Relaxed structures from a DFT study of V on Rh's site in Rh (Fm-3m)

They can include metastable forms and reference structures, such as a clean host or a free molecule. Learned potentials proposed many of the starting structures, and made any amorphous part.

A periodic cell (Rh215V), relaxed in r2SCAN:
216
Lattice="0 11.4064 11.4064 11.4064 0 11.4064 11.4064 11.4064 0" pbc="T T T"
V 0 0 0
Rh 1.877 1.877 0
Rh 3.816 3.816 0
Rh 5.703 5.703 0
Rh 7.59 7.59 0
Rh 9.53 9.53 0
Rh 1.877 0 1.877
Rh 0 1.877 1.877
Rh 3.797 1.9 1.9
Rh 1.9 3.797 1.9
Rh 5.704 3.801 1.903
Rh 3.801 5.704 1.903
Rh 7.605 5.703 1.903
Rh 5.703 7.605 1.903
Rh 9.507 7.61 1.9
Rh 7.61 9.507 1.9
Rh 11.406 9.53 1.877
Rh 9.53 11.406 1.877
Rh 3.816 0 3.816
Rh 1.9 1.9 3.797
Rh 5.704 1.903 3.801
Rh 0 3.816 3.816
Rh 3.799 3.799 3.799
Rh 7.604 3.803 3.803
Rh 1.903 5.704 3.801
Rh 5.703 5.703 3.803
Rh 9.504 5.703 3.801
Rh 3.803 7.604 3.803
Rh 7.608 7.608 3.799
Rh 11.406 7.59 3.816
Rh 5.703 9.504 3.801
Rh 9.507 9.507 3.797
Rh 7.59 11.406 3.816
Rh 11.406 11.406 3.799
Rh 5.703 0 5.703
Rh 3.801 1.903 5.704
Rh 7.605 1.903 5.703
Rh 1.903 3.801 5.704
Rh 5.703 3.803 5.703
Rh 9.504 3.801 5.703
Rh 0 5.703 5.703
Rh 3.803 5.703 5.703
Rh 7.604 5.703 5.703
Rh 11.406 5.703 5.703
Rh 1.903 7.605 5.703
Rh 5.703 7.604 5.703
Rh 9.504 7.605 5.704
Rh 13.309 7.605 5.704
Rh 3.801 9.504 5.703
Rh 7.605 9.504 5.704
Rh 11.406 9.506 5.699
Rh 15.208 9.504 5.704
Rh 5.703 11.406 5.703
Rh 9.506 11.406 5.699
Rh 13.307 11.406 5.699
Rh 7.605 13.309 5.704
Rh 11.406 13.307 5.699
Rh 9.504 15.208 5.704
Rh 7.59 0 7.59
Rh 5.703 1.903 7.605
Rh 9.507 1.9 7.61
Rh 3.803 3.803 7.604
Rh 7.608 3.799 7.608
Rh 11.406 3.816 7.59
Rh 1.903 5.703 7.605
Rh 5.703 5.703 7.604
Rh 9.504 5.704 7.605
Rh 13.309 5.704 7.605
Rh 0 7.59 7.59
Rh 3.799 7.608 7.608
Rh 7.604 7.604 7.604
Rh 11.406 7.605 7.605
Rh 15.209 7.604 7.604
Rh 1.9 9.507 7.61
Rh 5.704 9.504 7.605
Rh 9.505 9.505 7.604
Rh 13.307 9.505 7.604
Rh 17.109 9.504 7.605
Rh 3.816 11.406 7.59
Rh 7.605 11.406 7.605
Rh 11.406 11.406 7.604
Rh 15.208 11.406 7.605
Rh 5.704 13.309 7.605
Rh 9.505 13.307 7.604
Rh 13.307 13.307 7.604
Rh 7.604 15.209 7.604
Rh 11.406 15.208 7.605
Rh 9.504 17.109 7.605
Rh 9.53 0 9.53
Rh 7.61 1.9 9.507
Rh 11.406 1.877 9.53
Rh 5.703 3.801 9.504
Rh 9.507 3.797 9.507
Rh 3.801 5.703 9.504
Rh 7.605 5.704 9.504
Rh 11.406 5.699 9.506
Rh 15.208 5.704 9.504
Rh 1.9 7.61 9.507
Rh 5.704 7.605 9.504
Rh 9.505 7.604 9.505
Rh 13.307 7.604 9.505
Rh 17.109 7.605 9.504
Rh 0 9.53 9.53
Rh 3.797 9.507 9.507
Rh 7.604 9.505 9.505
Rh 11.406 9.505 9.505
Rh 15.209 9.505 9.505
Rh 1.877 11.406 9.53
Rh 5.699 11.406 9.506
Rh 9.505 11.406 9.505
Rh 13.308 11.406 9.505
Rh 17.114 11.406 9.506
Rh 7.604 13.307 9.505
Rh 11.406 13.308 9.505
Rh 15.209 13.307 9.505
Rh 5.704 15.208 9.504
Rh 9.505 15.209 9.505
Rh 13.307 15.209 9.505
Rh 7.605 17.109 9.504
Rh 11.406 17.114 9.506
Rh 9.53 1.877 11.406
Rh 7.59 3.816 11.406
Rh 11.406 3.799 11.406
Rh 5.703 5.703 11.406
Rh 9.506 5.699 11.406
Rh 13.307 5.699 11.406
Rh 3.816 7.59 11.406
Rh 7.605 7.605 11.406
Rh 11.406 7.604 11.406
Rh 15.208 7.605 11.406
Rh 1.877 9.53 11.406
Rh 5.699 9.506 11.406
Rh 9.505 9.505 11.406
Rh 13.308 9.505 11.406
Rh 17.114 9.506 11.406
Rh 3.799 11.406 11.406
Rh 7.604 11.406 11.406
Rh 11.406 11.406 11.406
Rh 15.209 11.406 11.406
Rh 19.014 11.406 11.406
Rh 5.699 13.307 11.406
Rh 9.505 13.308 11.406
Rh 13.308 13.308 11.406
Rh 17.114 13.307 11.406
Rh 7.605 15.208 11.406
Rh 11.406 15.209 11.406
Rh 15.208 15.208 11.406
Rh 9.506 17.114 11.406
Rh 13.307 17.114 11.406
Rh 11.406 19.014 11.406
Rh 7.605 5.704 13.309
Rh 11.406 5.699 13.307
Rh 5.704 7.605 13.309
Rh 9.505 7.604 13.307
Rh 13.307 7.604 13.307
Rh 7.604 9.505 13.307
Rh 11.406 9.505 13.308
Rh 15.209 9.505 13.307
Rh 5.699 11.406 13.307
Rh 9.505 11.406 13.308
Rh 13.308 11.406 13.308
Rh 17.114 11.406 13.307
Rh 7.604 13.307 13.307
Rh 11.406 13.308 13.308
Rh 15.209 13.307 13.307
Rh 19.016 13.306 13.306
Rh 9.505 15.209 13.307
Rh 13.307 15.209 13.307
Rh 17.109 15.208 13.309
Rh 20.913 15.203 13.306
Rh 11.406 17.114 13.307
Rh 15.208 17.109 13.309
Rh 13.306 19.016 13.306
Rh 15.203 20.913 13.306
Rh 9.504 5.704 15.208
Rh 7.604 7.604 15.209
Rh 11.406 7.605 15.208
Rh 5.704 9.504 15.208
Rh 9.505 9.505 15.209
Rh 13.307 9.505 15.209
Rh 7.605 11.406 15.208
Rh 11.406 11.406 15.209
Rh 15.208 11.406 15.208
Rh 9.505 13.307 15.209
Rh 13.307 13.307 15.209
Rh 17.109 13.309 15.208
Rh 20.913 13.306 15.203
Rh 11.406 15.208 15.208
Rh 15.209 15.209 15.209
Rh 19.014 15.205 15.205
Rh 13.309 17.109 15.208
Rh 17.11 17.11 15.209
Rh 15.205 19.014 15.205
Rh 13.306 20.913 15.203
Rh 9.504 7.605 17.109
Rh 7.605 9.504 17.109
Rh 11.406 9.506 17.114
Rh 9.506 11.406 17.114
Rh 13.307 11.406 17.114
Rh 11.406 13.307 17.114
Rh 15.208 13.309 17.109
Rh 13.309 15.208 17.109
Rh 17.11 15.209 17.11
Rh 15.209 17.11 17.11
Rh 19.01 17.11 17.11
Rh 17.11 19.01 17.11
Rh 11.406 11.406 19.014
Rh 13.306 13.306 19.016
Rh 15.205 15.205 19.014
Rh 17.11 17.11 19.01
Rh 19.014 19.014 19.014
Rh 20.913 20.913 19.016
Rh 15.203 13.306 20.913
Rh 13.306 15.203 20.913
Rh 20.913 19.016 20.913
Rh 19.016 20.913 20.913
